Relaxed structures: R-3m Ti5Al2C3(0001) on Fm-3m TiN(100)

8 cells of Ti5Al2C3(0001) on 7 of TiN(100), with [1-210] along [011]; the film is strained by −1.2% and −2.2% in the plane and +1.0% along its normal. The learned potential PET-MAD placed the film on the substrate, for up to three pairs of terminations. DFT then relaxed up to 6 Å on each side of the interface, with the rest of the substrate held and the rest of the film rigid, and the same atoms of each slab alone.

The interface (16 Al, 24 C, 42 N and 82 Ti atoms), relaxed in r2SCAN+rVV10:
164
Lattice="2.9929 0 0 0 20.9503 0 0 0 40.32" pbc="T T F"
N 0.001 0 6.772
N 0.001 2.993 6.772
N 0.001 5.985 6.772
N 0.001 8.978 6.772
N 0.001 11.971 6.772
N 0.001 14.964 6.772
N 0.001 17.957 6.772
Ti 1.496 1.494 6.954
Ti 1.496 4.487 6.954
Ti 1.496 7.48 6.954
Ti 1.496 10.473 6.954
Ti 1.496 13.466 6.954
Ti 1.496 16.459 6.954
Ti 1.496 19.451 6.954
N 1.496 1.495 8.935
N 1.496 4.488 8.935
N 1.496 7.481 8.935
N 1.496 10.473 8.935
N 1.496 13.466 8.935
N 1.496 16.459 8.935
N 1.496 19.452 8.935
Ti 2.991 -0.002 8.955
Ti 2.991 2.991 8.955
Ti 2.991 5.984 8.955
Ti 2.991 8.977 8.955
Ti 2.991 11.97 8.955
Ti 2.991 14.962 8.955
Ti 2.991 17.955 8.955
Ti 1.494 1.496 11.035
Ti 1.494 4.489 11.035
Ti 1.494 7.482 11.035
Ti 1.494 10.475 11.035
Ti 1.494 13.468 11.035
Ti 1.494 16.461 11.035
Ti 1.494 19.454 11.035
N 2.992 -0.001 11.065
N 2.992 2.992 11.065
N 2.992 5.984 11.065
N 2.992 8.977 11.065
N 2.992 11.97 11.065
N 2.992 14.963 11.065
N 2.992 17.956 11.065
N 1.495 7.485 13.136
N 1.495 10.479 13.135
N 1.495 13.466 13.12
Ti 2.991 14.961 13.149
N 1.495 16.459 13.133
N 1.495 19.453 13.139
Ti 2.991 0.008 13.196
N 1.495 1.498 13.191
Ti 2.991 2.981 13.228
N 1.495 4.484 13.181
Ti 2.991 5.99 13.193
Ti 2.991 8.976 13.159
Ti 2.991 11.974 13.15
Ti 2.991 17.957 13.156
Ti 1.495 7.501 15.238
N 2.991 9.006 15.23
Ti 1.495 10.511 15.228
N 2.991 11.981 15.223
Ti 1.495 13.457 15.211
N 2.991 14.95 15.221
Ti 1.495 16.438 15.23
N 2.991 17.924 15.224
Ti 1.495 19.41 15.239
Ti 1.495 1.509 15.34
Ti 1.495 4.496 15.255
N 2.991 5.994 15.276
N 2.991 20.94 15.272
N 2.991 3.003 15.351
Ti 2.991 9.058 17.218
Ti 2.991 12.03 17.231
Ti 2.991 14.912 17.207
Ti 2.991 17.866 17.235
Ti 2.991 6.184 17.279
Ti 2.991 20.79 17.254
Ti 2.992 2.977 17.426
N 1.495 7.611 17.404
N 1.495 13.468 17.395
N 1.495 19.321 17.421
N 1.495 16.383 17.622
N 1.495 10.538 17.656
N 1.495 1.424 17.814
N 1.495 4.551 18.111
Ti 1.496 8.039 19.576
Ti 2.992 10.749 19.618
Ti 1.496 13.44 19.551
Ti 2.992 16.208 19.617
Ti 1.496 18.843 19.557
Ti 0 0.598 19.72
Ti 1.496 2.997 19.732
Ti 2.992 5.37 19.699
C 2.992 9.007 20.683
C 1.496 11.678 20.689
C 2.992 14.37 20.656
C 1.496 17.036 20.714
C 2.992 19.682 20.697
C 1.496 6.388 20.754
C 1.496 1.282 20.876
C 2.992 3.809 20.887
Ti 2.992 7.312 22.017
Ti 1.496 9.926 22.008
Ti 2.992 12.578 21.994
Ti 1.496 15.219 21.998
Ti 2.992 17.866 22.009
Ti 1.496 20.46 22.043
Ti 2.992 2.119 22.115
Ti 1.496 4.721 22.097
C 1.496 8.212 23.324
C 2.992 10.835 23.311
C 1.496 13.46 23.307
C 2.992 16.09 23.312
C 1.496 18.706 23.329
C 2.992 0.361 23.363
C 1.496 2.984 23.388
C 2.992 5.602 23.361
Ti 1.496 1.241 24.433
Ti 2.992 3.859 24.433
Ti 1.496 6.478 24.433
Ti 2.992 9.097 24.433
Ti 1.496 11.716 24.433
Ti 2.992 14.335 24.433
Ti 1.496 16.953 24.433
Ti 2.992 19.572 24.433
Al 2.992 2.117 26.727
Al 1.495 4.735 26.727
Al 2.992 7.354 26.727
Al 1.495 9.973 26.727
Al 2.992 12.592 26.727
Al 1.495 15.211 26.727
Al 2.992 17.829 26.727
Al 1.495 20.448 26.727
Ti 1.5 1.239 28.987
Ti 0.004 3.858 28.987
Ti 1.5 6.477 28.987
Ti 0.004 9.096 28.987
Ti 1.5 11.715 28.987
Ti 0.004 14.333 28.987
Ti 1.5 16.952 28.987
Ti 0.004 19.571 28.987
C 0.004 0.364 30.145
C 1.501 2.983 30.145
C 0.004 5.602 30.145
C 1.501 8.221 30.145
C 0.004 10.839 30.145
C 1.501 13.458 30.145
C 0.004 16.077 30.145
C 1.501 18.696 30.145
Ti 0.004 2.11 31.317
Ti 1.5 4.729 31.317
Ti 0.004 7.348 31.317
Ti 1.5 9.966 31.317
Ti 0.004 12.585 31.317
Ti 1.5 15.204 31.317
Ti 0.004 17.823 31.317
Ti 1.5 20.442 31.317
Al 1.506 1.234 33.566
Al 0.009 3.853 33.566
Al 1.506 6.472 33.566
Al 0.009 9.091 33.566
Al 1.506 11.71 33.566
Al 0.009 14.328 33.566
Al 1.506 16.947 33.566
Al 0.009 19.566 33.566

The strained slab of R-3m Ti5Al2C3(0001) alone (16 Al, 24 C and 40 Ti atoms), relaxed in r2SCAN+rVV10:
80
Lattice="2.9929 0 0 0 20.9503 0 0 0 28" pbc="T T F"
Ti 0.003 0.358 7.069
Ti 1.5 2.977 7.069
Ti 0.003 5.596 7.069
Ti 1.5 8.214 7.069
Ti 0.003 10.833 7.069
Ti 1.5 13.452 7.069
Ti 0.003 16.071 7.069
Ti 1.5 18.69 7.069
C 1.5 1.232 8.125
C 0.003 3.851 8.125
C 1.5 6.47 8.125
C 0.003 9.089 8.125
C 1.5 11.707 8.125
C 0.003 14.326 8.125
C 1.5 16.945 8.125
C 0.003 19.564 8.126
Ti 0.003 2.106 9.451
Ti 1.5 4.724 9.451
Ti 0.003 7.343 9.451
Ti 1.5 9.962 9.451
Ti 0.003 12.581 9.451
Ti 1.5 15.2 9.451
Ti 0.003 17.818 9.451
Ti 1.5 20.437 9.451
C 0.003 0.361 10.743
C 1.5 2.98 10.743
C 0.003 5.599 10.743
C 1.5 8.218 10.743
C 0.003 10.837 10.743
C 1.5 13.455 10.743
C 0.003 16.074 10.743
C 1.5 18.693 10.743
Ti 1.5 1.237 11.835
Ti 0.003 3.855 11.835
Ti 1.5 6.474 11.835
Ti 0.003 9.093 11.835
Ti 1.5 11.712 11.835
Ti 0.003 14.331 11.835
Ti 1.5 16.949 11.835
Ti 0.003 19.568 11.835
Al 0.003 2.113 14.129
Al 1.499 4.731 14.129
Al 0.003 7.35 14.129
Al 1.499 9.969 14.129
Al 0.003 12.588 14.129
Al 1.499 15.207 14.129
Al 0.003 17.825 14.129
Al 1.499 20.444 14.129
Ti 1.504 1.235 16.389
Ti 0.008 3.854 16.389
Ti 1.504 6.473 16.389
Ti 0.008 9.092 16.389
Ti 1.504 11.711 16.389
Ti 0.008 14.329 16.389
Ti 1.504 16.948 16.389
Ti 0.008 19.567 16.389
C 0.008 0.36 17.547
C 1.504 2.979 17.547
C 0.008 5.598 17.547
C 1.504 8.217 17.547
C 0.008 10.835 17.547
C 1.504 13.454 17.547
C 0.008 16.073 17.547
C 1.504 18.692 17.547
Ti 0.008 2.106 18.719
Ti 1.504 4.725 18.719
Ti 0.008 7.344 18.719
Ti 1.504 9.962 18.719
Ti 0.008 12.581 18.719
Ti 1.504 15.2 18.719
Ti 0.008 17.819 18.719
Ti 1.504 20.438 18.719
Al 1.51 1.23 20.968
Al 0.013 3.849 20.968
Al 1.51 6.468 20.968
Al 0.013 9.087 20.968
Al 1.51 11.706 20.968
Al 0.013 14.324 20.968
Al 1.51 16.943 20.968
Al 0.013 19.562 20.968
